Relaxed structures: amorphous Si58K30Ba6Ge6 oxide

A learned potential made each cell by melting and quenching, and DFT then relaxed it at 0 K.

A cell of the glass, with its volume free (Ba3Ge2K12O59Si23), relaxed in r2SCAN+rVV10:
99
Lattice="11.709 0 0 0 11.709 0 0 0 11.709" pbc="T T T"
Si 0.824 0.223 0.135
O 10.945 7.208 0.209
O 6.722 9.993 0.303
O 9.426 2.807 0.418
K 7.488 4.782 0.363
O 8.935 0.223 0.504
O 2.257 0.978 0.461
O 4.894 1.295 0.564
Si 3.723 0.26 0.659
O 11.43 1.291 0.788
O 9.385 9.14 0.872
O 2.128 8.337 1.04
Ge 8.163 10.39 1.075
O 0.718 10.598 1.082
Si 9.875 1.38 1.157
Ba 3.55 3.527 1.257
O 4.44 5.95 1.339
Si 10.275 7.94 1.515
Ba 4.693 8.594 1.673
Si 1.169 9.249 1.904
O 6.891 6.414 2.146
O 3.714 11.239 2.149
O 9.426 6.855 2.345
O 11.489 8.526 2.392
K 6.581 1.551 2.459
O 9.564 1.529 2.732
Si 5.379 5.789 2.662
O 7.974 10.851 2.77
O 5.602 4.202 2.982
Si 8.041 6.77 3.253
O 1.89 9.761 3.295
O 1.712 0.72 3.423
Si 2.684 11.163 3.423
O 2.273 3.352 3.611
O 7.744 8.365 3.624
O 4.897 6.857 3.756
Si 7.462 9.895 3.972
Si 10.243 1.418 4.216
Si 1.512 2.133 4.234
O 11.584 2.283 4.243
O 5.871 10.119 4.23
O 8.04 5.819 4.511
O 10.46 11.57 4.683
K 2.69 5.714 4.822
O 3.556 11.118 4.773
O 5.743 1.063 4.858
Si 5.143 11.341 5.102
O 9.143 2.04 5.259
Ba 6.618 3.655 5.331
O 8.186 10.325 5.331
O 1.926 1.753 5.801
Si 9.655 10.732 5.855
K 6.6 7.586 5.983
O 4.994 5.584 6.39
O 10.478 9.456 6.358
O 5.166 10.807 6.676
Si 9.312 1.764 6.899
O 3.36 3.639 6.949
O 9.397 0.109 7.063
Si 2.643 2.227 7.156
O 10.883 2.153 7.213
O 1.811 6.425 7.383
O 10.874 6.989 7.467
Si 4.464 4.674 7.558
K 3.855 7.81 7.573
O 3.695 1.093 7.68
O 8.24 2.521 7.74
O 8.512 8.104 7.682
Si 10.063 8.442 7.692
K 0.701 11.142 7.742
O 11.633 4.562 8.04
K 8.655 5.357 7.952
Si 0.427 6.156 8.049
Si 4.371 11.369 7.952
O 1.507 2.381 8.314
Si 0.003 2.983 8.31
O 5.682 3.776 8.253
O 3.272 10.311 8.625
O 10.692 9.223 8.931
O 4.15 5.446 8.987
O 5.357 11.21 9.275
Si 5.573 4.755 9.676
O 0.459 6.455 9.73
K 9.715 11.4 9.69
O 11.021 2.592 9.756
O 6.801 5.743 9.769
K 6.463 1.757 9.969
K 7.36 8.204 10.028
Si 4.325 10.073 9.989
O 4.66 8.554 10.134
O 0.536 11.612 10.339
K 1.032 9.071 10.354
O 9.865 5.141 10.528
O 5.248 3.868 10.946
Si 11.243 5.976 10.959
K 3.045 6.553 11.003
Ge 10.609 3.592 11.096
O 3.707 10.697 11.34
O 0.236 4.628 11.705

A cell of the glass, with its volume free (Ba2Ge3K12O60Si23), relaxed in r2SCAN+rVV10:
100
Lattice="11.7242 0 0 0 11.7242 0 0 0 11.7242" pbc="T T T"
K 9.369 0.942 0.13
O 8.428 7.194 0.228
Si 10.951 4.913 0.344
O 2.878 9.805 0.333
Ge 1.173 10.032 0.426
Si 4.047 8.617 0.457
O 0.766 4.855 0.633
K 7.767 9.927 0.834
O 6.812 1.127 0.986
O 0.418 8.559 1.099
O 0.794 11.35 1.546
O 9.944 5.365 1.585
O 3.498 1.467 1.748
Si 8.921 6.626 1.708
K 1.234 2.605 1.961
O 6.822 3.584 2.06
K 2.631 6.084 2.137
O 4.114 8.346 2.107
Si 6.836 1.937 2.338
O 9.757 7.902 2.305
O 7.593 6.145 2.464
Si 11.316 8.347 2.495
O 4.589 10.922 2.694
O 10.333 0.387 2.76
Si 11.713 11.288 2.948
Si 4.232 0.792 2.961
Si 6.874 4.816 3.146
Si 4.791 9.386 3.134
O 8.223 1.696 3.207
O 0.374 7.22 3.342
O 6.389 9.08 3.3
O 11.369 9.745 3.347
O 5.635 1.542 3.392
O 5.265 5.241 3.375
O 8.304 10.75 3.625
Si 9.064 0.456 3.845
O 0.25 4.623 3.929
O 0.82 0.335 4.095
O 3.401 0.79 4.404
Si 7.457 9.61 4.399
O 7.501 4.469 4.539
Si 0.024 6.079 4.487
O 4.089 9.073 4.546
O 3.277 6.096 4.843
O 8.434 8.389 4.829
Si 4.842 5.582 4.888
O 10.185 6.389 4.949
Ba 9.731 3.464 5.006
Si 2.059 0.306 5.192
O 9.529 0.767 5.319
O 5.656 6.855 5.49
O 2.132 10.434 5.591
K 1.907 3.559 5.706
O 6.746 10.221 5.702
O 0.938 6.518 5.781
Si 9.197 7.351 5.789
Si 3.387 9.477 5.92
O 4.808 4.327 5.952
Si 2.482 6.632 6.179
K 11.186 10.646 6.438
O 1.81 1.168 6.473
O 2.819 8.138 6.628
O 11.404 4.077 6.712
O 8.162 6.442 6.658
K 4.871 1.401 6.784
O 9.997 8.233 6.914
O 4.434 10.184 6.915
Ge 6.524 6.931 6.994
Si 6.067 10.086 7.205
O 2.938 5.701 7.455
Ge 4.45 4.706 7.683
O 6.406 8.527 7.697
K 8.614 0.883 8.022
Si 11.311 4.596 8.2
O 5.742 5.863 8.15
O 6.46 11.238 8.174
O 11.177 6.292 8.252
Si 10.376 7.678 8.408
O 4.35 3.37 8.683
O 9.871 4.004 8.758
O 10.739 11.416 8.827
K 0.944 1.576 8.879
O 0.782 4.245 9.19
O 11.267 8.788 9.152
O 9.012 7.418 9.312
Si 10.949 10.291 9.93
O 8.174 2.437 10.089
Si 9.101 3.688 10.144
Ba 1.58 6.405 10.149
K 6.106 7.418 10.249
O 8.258 5.108 10.464
Si 9.089 6.497 10.637
O 0.78 10.547 10.554
O 10.646 6.157 10.981
K 5.948 3.238 11.056
O 9.949 10.157 11.151
K 4.746 0.024 11.446
O 10.231 3.593 11.39
O 3.59 7.24 11.494
O 5.408 9.279 11.712

A cell of the glass, with its volume free (Ba2Ge2K12O60Si24), relaxed in r2SCAN+rVV10:
100
Lattice="11.748 0 0 0 11.748 0 0 0 11.748" pbc="T T T"
O 1.378 5.312 0.066
Si 11.466 5.367 0.122
O 3.91 8.391 0.086
O 1.057 2.016 0.398
O 3.905 5.611 0.511
Ge 4.826 7.113 0.704
O 6.353 1.177 0.972
Si 5.038 2.248 1.042
K 1.301 8.689 0.991
Ba 8.767 8.466 1.144
Si 2.517 5.2 1.238
O 3.615 1.427 1.322
Si 2.131 2.117 1.517
O 11.038 5.212 1.67
K 10.553 2.471 1.856
O 2.533 3.72 1.874
O 2.233 6.309 2.395
O 5.416 7.074 2.37
O 10.938 7.797 2.377
O 8.748 10.628 2.415
Si 6.841 1.588 2.541
O 5.544 2.707 2.596
O 1.499 1.562 2.942
O 8.164 2.392 2.873
Si 10.678 6.307 2.915
O 6.526 9.406 2.93
O 3.911 9.105 3.105
Si 5.367 8.389 3.324
O 1.809 10.656 3.339
O 6.64 0.259 3.446
O 9.208 6.003 3.418
Si 7.58 10.62 3.522
Si 1.658 6.525 3.908
O 0.158 5.968 4.029
Si 2.633 9.432 4.021
Si 1.448 0.382 4.053
O 1.66 8.15 4.168
Ba 7.285 4.578 4.292
K 10.506 9.654 4.302
K 3.445 3.248 4.368
O 5.468 7.789 4.811
O 0.138 0.293 4.915
O 2.713 5.827 4.928
O 2.819 0.764 4.956
O 8.056 10.358 5.001
K 8.939 1.087 5.362
O 3.117 9.83 5.523
O 5.403 3.255 5.901
Ge 3.598 11.424 6.068
O 8.569 3.5 6.212
O 5.311 11.588 6.256
Si 5.127 7.599 6.362
O 1.879 4.209 6.617
O 11.006 4.455 6.628
Si 2.724 5.812 6.615
O 3.564 7.342 6.694
O 5.935 6.23 6.814
K 0.774 1.705 7.067
Si 9.444 4.37 7.169
O 8.96 5.932 7.216
O 5.698 8.846 7.21
O 1.276 6.401 7.282
Si 5.534 2.73 7.366
Si 0.61 4.882 7.373
K 1.228 9.022 7.497
O 2.787 11.585 7.617
Si 6.14 0.045 7.664
O 6.682 1.567 7.676
O 8.33 8.365 7.66
O 3.733 5.182 7.818
O 7.342 10.767 7.936
O 4.146 2.054 8.042
Si 5.313 5.404 8.079
Si 7.029 9.194 8.079
Si 9.03 7.07 8.339
O 5.994 3.976 8.376
Si 3.675 0.64 8.797
O 9.574 3.927 8.76
O 10.529 7.44 8.788
O 0.443 4.472 8.94
O 5.096 11.549 8.901
O 11.289 1.984 9.362
O 5.455 6.361 9.392
Si 10.962 3.498 9.556
O 8.111 6.608 9.638
O 6.628 8.76 9.623
K 2.684 6.941 9.86
O 0.8 8.66 10.04
O 2.876 0.69 10.121
Si 6.668 7.196 10.09
K 2.707 3.297 10.215
Si 11.058 8.125 10.235
K 7.381 3.013 10.45
K 0.354 11.699 10.658
O 10.018 9.161 10.838
O 10.797 4.104 11.086
O 11.041 6.78 11.25
O 5.007 3.171 11.535
O 6.461 7.031 11.682
K 4.681 10.902 11.652

A cell of the glass, with its volume free (Ba2Ge3K12O60Si23), relaxed in r2SCAN+rVV10:
100
Lattice="11.5691 0 0 0 11.5691 0 0 0 11.5691" pbc="T T T"
O 1.077 2.084 0.073
O 2.329 5.246 0.059
Ba 10.363 9.331 0.284
O 8.323 10.822 0.584
Si 11.356 1.239 0.654
O 5.747 11.203 0.676
O 4.72 5.529 1.035
O 2.63 10.251 1.122
O 8.525 6.47 1.249
Si 3.256 4.948 1.39
K 11.536 5.765 1.5
Si 7.114 11.339 1.481
O 0.326 11.545 1.511
O 10.469 2.139 1.674
O 3.33 3.343 1.687
K 4.664 9.044 2.007
Si 1.794 11.079 2.146
O 7.366 1.288 2.168
O 0.018 8.301 2.219
O 2.577 0.902 2.617
O 2.544 5.73 2.619
Si 8.06 6.848 2.723
O 1.03 3.005 2.836
Si 2.551 2.503 2.872
O 6.453 7.034 2.851
O 6.965 10.39 2.867
O 8.836 8.216 3.128
Si 11.062 2.592 3.173
O 10.441 4.128 3.335
O 1.384 10.256 3.529
Si 7.001 1.852 3.643
Si 0.676 8.769 3.563
O 5.499 2.365 3.728
O 5.208 4.852 3.92
O 8.401 5.776 3.87
O 4.184 7.225 4.04
Si 2.722 6.438 4.113
Si 5.569 6.404 4.072
O 7.973 3.007 4.203
O 1.685 7.679 4.185
O 3.182 2.957 4.289
O 10.802 1.692 4.428
Ge 9.1 4.289 4.402
Si 7.228 10.661 4.42
Si 4.717 3.456 4.677
Ge 9.42 8.729 4.68
O 7.111 0.658 4.764
O 11.129 8.886 4.83
O 8.73 10.3 4.962
O 6.166 9.732 5.225
O 2.57 5.512 5.369
O 6.348 6.712 5.474
K 0.438 11.39 5.914
O 8.882 7.707 6.009
O 9.558 4.467 6.052
O 4.907 3.531 6.233
K 9.039 1.467 6.591
Si 7.463 7.127 6.572
K 0.735 6.719 6.683
Si 5.701 9.441 6.741
O 4.177 8.876 6.784
K 2.331 3.117 6.857
O 3.29 11.382 6.972
K 4.197 6.16 7.296
O 1.539 9.189 7.349
O 6.709 8.325 7.416
O 7.791 5.865 7.506
Si 2.958 9.795 7.494
Si 9.045 4.758 7.601
O 5.822 10.79 7.652
O 10.346 5.615 8.174
Si 4.407 11.535 8.224
O 8.589 3.46 8.346
O 10.261 11.536 8.262
K 10.651 8.852 8.36
K 5.964 3.419 8.545
O 2.037 5.833 8.904
O 3.688 10.187 8.983
O 4.715 1.233 9.051
O 0.688 1.551 9.101
Si 11.239 0.224 9.484
O 2.493 3.375 9.798
Ge 10.849 5.587 9.879
Si 2.751 5.006 10.031
O 4.396 5.254 10.021
Si 1.023 2.754 10.144
O 0.383 10.486 10.052
O 11.503 3.954 10.183
Ba 6.52 9.676 10.302
O 11.433 7.043 10.53
O 8.37 7.869 10.559
K 2.197 8.587 10.631
O 9.293 5.272 10.711
O 10.488 0.875 10.896
K 8.58 2.706 10.961
O 6.78 5.679 10.974
O 5.003 7.717 11.052
Si 5.228 6.155 11.161
Si 8.232 6.414 11.179
K 3.697 0.94 11.473

A cell of the glass, with its volume free (Ba3Ge2K12O59Si23), relaxed in r2SCAN+rVV10:
99
Lattice="11.5844 0 0 0 11.5844 0 0 0 11.5844" pbc="T T T"
Si 7.659 2.433 0.053
O 5.892 5.753 0.1
Si 11.319 9.631 0.154
O 4.143 3.746 0.309
O 1.363 6.698 0.262
Si 2.953 6.988 0.303
O 7.733 9.94 0.321
O 5.409 11.167 0.37
O 7.708 0.895 0.708
O 9.982 8.764 0.693
O 3.256 8.495 0.84
Si 2.403 9.911 0.922
O 6.936 3.397 1.092
Si 4.827 4.923 1.094
K 11.012 1.771 1.203
O 8.309 5.498 1.205
O 3.646 6.049 1.387
O 0.856 9.495 1.356
O 1.975 1.36 1.675
K 10.569 6.493 1.887
O 3.015 10.579 2.313
Ge 7.32 4.607 2.462
K 9.278 10.842 2.46
O 5.541 4.84 2.574
Si 2.583 0.516 2.848
Ba 5.785 10.298 2.988
O 4.058 1.057 3.398
O 8.161 3.305 3.367
K 2.919 7.648 3.429
O 5.582 7.709 3.496
O 7.73 5.948 3.701
O 8.026 8.745 3.743
O 7.397 0.648 3.982
O 10.602 0.761 4.009
Si 7.087 7.469 4.009
O 1.688 0.387 4.202
Si 7.368 2.196 4.301
O 0.667 2.841 4.398
O 5.804 2.758 4.398
Si 0.351 1.216 4.689
Si 4.414 1.995 4.675
O 1.81 5.326 4.748
O 3.267 3.104 4.993
K 9.882 4.347 5.105
Si 1.758 3.804 5.168
Ba 4.676 5.508 5.521
O 6.86 7.267 5.692
K 9.103 10.787 5.669
O 8.031 2.611 5.773
O 3.231 8.442 5.758
O 4.61 0.997 5.947
O 0.351 1.041 6.347
K 0.834 7.275 6.488
O 1.328 3.657 6.766
Si 7.371 3.188 7.145
O 5.901 3.734 7.126
Si 6.726 7.919 7.142
Si 3.762 9.019 7.106
Si 4.031 0.606 7.393
O 5.356 8.723 7.424
O 3.621 10.633 7.393
O 7.962 8.907 7.48
O 10.634 9.091 7.509
Ge 1.129 2.087 7.564
O 8.404 4.432 7.634
O 3.433 5.911 7.818
O 2.781 1.482 7.885
O 7.605 1.859 8.126
O 6.736 6.616 8.156
Si 9.386 8.494 8.244
O 9.324 6.816 8.262
O 2.917 8.444 8.416
Si 8.094 5.779 8.527
O 5.132 0.873 8.57
K 1.078 10.532 8.82
Si 2.792 6.86 8.886
O 0.365 2.006 9.062
Si 6.572 1.243 9.201
O 1.192 6.601 9.202
K 9.805 0.604 9.428
K 4.963 4.505 9.432
K 10.591 4.123 9.614
O 9.146 9.095 9.757
O 7.149 11.455 9.872
O 7.888 5.246 10.043
K 4.894 9.231 10.237
O 6.423 2.273 10.442
O 3.537 6.826 10.369
O 0.316 8.69 10.511
Si 0.35 7.043 10.562
O 10.576 6.333 10.831
O 9.09 2.689 11.042
O 2.531 10.669 11.135
Ba 3.469 1.488 11.18
O 7.713 7.526 11.262
Si 8.691 8.789 11.275
O 10.886 11.093 11.402
Si 7.484 5.945 11.473
Si 6.924 11.294 11.521

A cell of the glass, with its volume free (Ba3Ge2K12O59Si23), relaxed in r2SCAN+rVV10:
99
Lattice="11.6763 0 0 0 11.6763 0 0 0 11.6763" pbc="T T T"
Si 0.676 10.28 0.137
O 1.786 11.428 0.139
Si 3.445 11.222 0.273
O 10.997 3.3 0.508
O 10.652 5.993 0.858
K 5.408 8.482 0.941
O 7.712 3.518 1.099
K 8.518 11.46 1.148
Ba 4.636 2.824 1.355
Si 11.15 4.63 1.478
O 2.968 6.185 1.516
O 0.273 9.774 1.648
O 3.793 10.415 1.58
K 8.149 6.125 1.652
O 1.034 4.551 1.962
O 9.153 1.885 2.638
Si 7.799 2.774 2.561
O 10.714 0.165 2.654
O 6.535 1.858 2.809
Si 2.113 5.449 2.754
O 10.33 4.39 2.872
Si 11.663 10.617 3.021
O 5.887 8.843 3.35
O 3.179 4.336 3.368
K 3.109 8.783 3.448
K 10.703 7.113 3.579
K 5.065 11.457 3.579
O 7.942 4.026 3.671
O 1.358 11.14 3.748
Si 10.22 1.391 3.828
O 1.645 6.493 3.841
O 8.237 9.977 4.038
O 0.154 1.813 4.115
O 8.008 7.322 4.104
O 10.868 9.695 4.124
O 2.793 1.619 4.187
Si 9.525 4.191 4.268
Si 7.178 8.674 4.261
K 5.884 5.692 4.518
Si 1.391 0.89 4.566
Ge 3.41 3.212 4.728
O 9.715 2.68 4.887
O 5.07 3.119 4.874
Si 9.549 10.339 4.917
O 9.667 0.278 4.955
O 9.947 5.233 5.36
Ba 7.093 2.141 5.882
O 6.763 8.896 5.883
O 2.968 9.052 5.983
O 5.872 11.539 5.991
O 1.222 0.625 6.173
O 2.396 3.582 6.154
O 9.566 9.782 6.435
Ba 2.027 6.677 6.495
O 4.353 5.716 6.644
Si 6.261 10.203 6.731
K 8.499 6.692 6.78
K 11.248 3.424 6.877
O 6.789 4.5 6.957
Si 3.443 9.607 7.368
Si 5.349 4.843 7.54
Si 1.772 0.471 7.693
Si 2.924 3.336 7.71
O 5.044 9.615 7.69
O 7.436 10.547 7.842
O 2.999 11.13 7.761
O 4.524 3.377 7.897
Si 8.967 9.956 7.976
O 2.328 1.909 8.189
O 2.757 8.61 8.527
O 2.185 4.467 8.575
O 0.424 6.363 8.612
O 9.751 11.207 8.708
O 0.623 11.668 8.723
O 8.979 8.59 8.756
O 5.489 5.605 9.014
K 6.461 8.068 9.275
K 5.423 0.802 9.386
Si 0.981 5.158 9.451
Si 10.948 0.068 9.626
O 11.512 4.004 9.672
O 10.73 1.581 10.122
Ge 2.798 8.838 10.244
K 10.592 7.5 10.418
O 9.01 3.532 10.452
Si 10.568 3.109 10.646
O 6.352 3.708 10.627
Si 5.728 5.223 10.572
O 3.823 10.195 10.627
O 1.65 5.536 10.903
O 3.552 7.421 10.946
O 1.216 8.957 11.003
O 11.047 10.797 10.975
O 7.487 1.373 11.125
Si 7.676 2.924 11.209
O 4.22 4.927 11.263
O 6.484 6.367 11.354
Si 3.037 6.006 11.575
O 4.137 0.941 11.65
